Relaxed surfaces of ZnMoO4 (P2/c)

Miller indices refer to the conventional cell with roughly a = 4.7 Å, b = 5.7 Å, c = 4.9 Å, beta = 90.1°. A slab's termination, or an adsorbate's site, needn't be the most stable one. Unless it was free, the lattice is the bulk crystal's, which may come from another functional.

A (001) slab (4 Mo, 16 O and 4 Zn atoms), relaxed in r2SCAN:
24
Lattice="4.6768 0 0 0 5.7418 0 0 0 24.901" pbc="T T F"
O 2.406 2.464 7.477
O 1.24 0.017 7.945
Mo 2.125 1.356 8.723
Zn 0.034 4.708 8.97
O 3.65 0.64 9.401
O 3.469 3.502 9.731
O 1.251 2.137 10.14
O 1.233 4.95 10.569
Zn 4.587 1.079 11.199
Mo 2.524 3.899 11.218
O 3.587 5.057 12.006
O 3.297 2.267 12.099
O 1.359 3.475 12.802
O 1.068 0.685 12.895
Mo 2.131 1.843 13.683
Zn 0.069 4.662 13.702
O 3.422 0.791 14.332
O 3.405 3.605 14.761
O 1.186 2.24 15.17
O 1.005 5.102 15.5
Zn 4.622 1.034 15.931
Mo 2.53 4.386 16.178
O 3.416 5.725 16.956
O 2.25 3.278 17.424

A (001) slab with CO added as an adsorbate (1 C, 8 Mo, 33 O and 8 Zn atoms), relaxed in r2SCAN with the first 24 atoms held:
50
Lattice="4.6768 5.7418 0 -4.6768 5.7418 0 0 0 24.901" pbc="T T F"
O -2.271 8.205 6.227
O 2.406 8.205 6.227
O -3.437 5.759 6.695
O 1.24 5.759 6.695
Mo -2.552 7.097 7.473
Mo 2.125 7.097 7.473
Zn 0.034 4.708 7.72
Zn 0.034 10.45 7.72
O -1.026 6.382 8.151
O 3.65 6.382 8.151
O -1.208 3.502 8.481
O -1.208 9.243 8.481
O 1.251 2.137 8.89
O 1.251 7.879 8.89
O -3.444 4.95 9.319
O 1.233 4.95 9.319
Zn -0.09 1.079 9.949
Zn -0.09 6.821 9.949
Mo -2.152 3.899 9.968
Mo 2.524 3.899 9.968
O -1.38 2.267 10.849
O -1.09 5.057 10.756
O 3.587 5.057 10.756
O -1.38 8.008 10.849
O 1.345 9.202 11.517
O 1.364 3.483 11.562
O 1.055 6.404 11.635
O -3.583 6.422 11.659
Mo -2.536 7.596 12.448
Mo 2.135 7.564 12.405
Zn 0.068 10.388 12.431
Zn 0.072 4.686 12.465
O 3.41 6.51 13.09
O -1.232 6.603 13.164
O -1.26 3.575 13.459
O -1.312 9.38 13.512
O 1.17 2.252 13.923
O 1.189 8.032 13.852
O -3.713 5.051 14.235
O 0.979 5.163 14.29
Zn -0.043 1.009 14.66
Zn -0.071 6.81 14.799
Mo -2.224 4.223 14.885
Mo 2.508 4.419 14.927
O -1.351 5.514 15.681
O 3.418 5.73 15.72
O -2.466 3.084 16.138
O 2.241 3.298 16.174
C 0.054 7.62 16.735
O 0.008 7.825 17.836

A (001) slab (8 Mo, 32 O and 8 Zn atoms), relaxed in HSE06+D4 with the first 24 atoms held:
48
Lattice="4.6768 5.7418 0 -4.6768 5.7418 0 0 0 24.901" pbc="T T F"
O -2.271 8.205 6.227
O 2.406 8.205 6.227
O -3.437 5.759 6.695
O 1.24 5.759 6.695
Mo -2.552 7.097 7.473
Mo 2.125 7.097 7.473
Zn 0.034 4.708 7.72
Zn 0.034 10.45 7.72
O -1.026 6.382 8.151
O 3.65 6.382 8.151
O -1.208 3.502 8.481
O -1.208 9.243 8.481
O 1.251 2.137 8.89
O 1.251 7.879 8.89
O -3.444 4.95 9.319
O 1.233 4.95 9.319
Zn -0.09 1.079 9.949
Zn -0.09 6.821 9.949
Mo -2.152 3.899 9.968
Mo 2.524 3.899 9.968
O -1.38 2.267 10.849
O -1.09 5.057 10.756
O 3.587 5.057 10.756
O -1.38 8.008 10.849
O 1.373 3.46 11.515
O 1.373 9.202 11.515
O -3.591 6.42 11.634
O 1.086 6.42 11.634
Zn 0.085 4.625 12.429
Mo -2.543 7.572 12.401
Mo 2.134 7.572 12.401
Zn 0.085 10.366 12.429
O -1.264 6.56 13.065
O 3.413 6.56 13.065
O -1.275 3.617 13.494
O -1.275 9.359 13.494
O 1.19 2.255 13.859
O 1.19 7.997 13.859
O -3.657 5.109 14.213
O 1.02 5.109 14.213
Zn -0.039 1.034 14.645
Zn -0.039 6.776 14.645
Mo -2.149 4.388 14.892
Mo 2.528 4.388 14.892
O -1.259 5.704 15.66
O 3.418 5.704 15.66
O -2.439 3.284 16.119
O 2.238 3.284 16.119

A (001) slab with CO added as an adsorbate (1 C, 8 Mo, 33 O and 8 Zn atoms), relaxed in HSE06+D4 with the first 24 atoms held:
50
Lattice="4.6768 5.7418 0 -4.6768 5.7418 0 0 0 24.901" pbc="T T F"
O -2.271 8.205 6.227
O 2.406 8.205 6.227
O -3.437 5.759 6.695
O 1.24 5.759 6.695
Mo -2.552 7.097 7.473
Mo 2.125 7.097 7.473
Zn 0.034 4.708 7.72
Zn 0.034 10.45 7.72
O -1.026 6.382 8.151
O 3.65 6.382 8.151
O -1.208 3.502 8.481
O -1.208 9.243 8.481
O 1.251 2.137 8.89
O 1.251 7.879 8.89
O -3.444 4.95 9.319
O 1.233 4.95 9.319
Zn -0.09 1.079 9.949
Zn -0.09 6.821 9.949
Mo -2.152 3.899 9.968
Mo 2.524 3.899 9.968
O -1.38 2.267 10.849
O -1.09 5.057 10.756
O 3.587 5.057 10.756
O -1.38 8.008 10.849
O 1.378 3.469 11.524
O 1.36 9.188 11.483
O -3.568 6.418 11.649
O 1.073 6.403 11.627
Zn 0.089 4.649 12.44
Mo -2.534 7.584 12.416
Mo 2.138 7.557 12.378
Zn 0.082 10.35 12.409
O 3.399 6.538 13.072
O -1.245 6.624 13.137
O -1.269 3.584 13.441
O -1.315 9.391 13.494
O 1.191 8.043 13.801
O 1.174 2.265 13.864
O -3.699 5.056 14.2
O 0.991 5.162 14.254
Zn -0.028 1.01 14.623
Mo -2.222 4.235 14.849
Zn -0.056 6.815 14.753
Mo 2.505 4.421 14.891
O -1.348 5.511 15.634
O 3.416 5.714 15.674
O -2.472 3.105 16.085
O 2.233 3.306 16.121
C 0.047 7.603 16.736
O 0.003 7.814 17.83
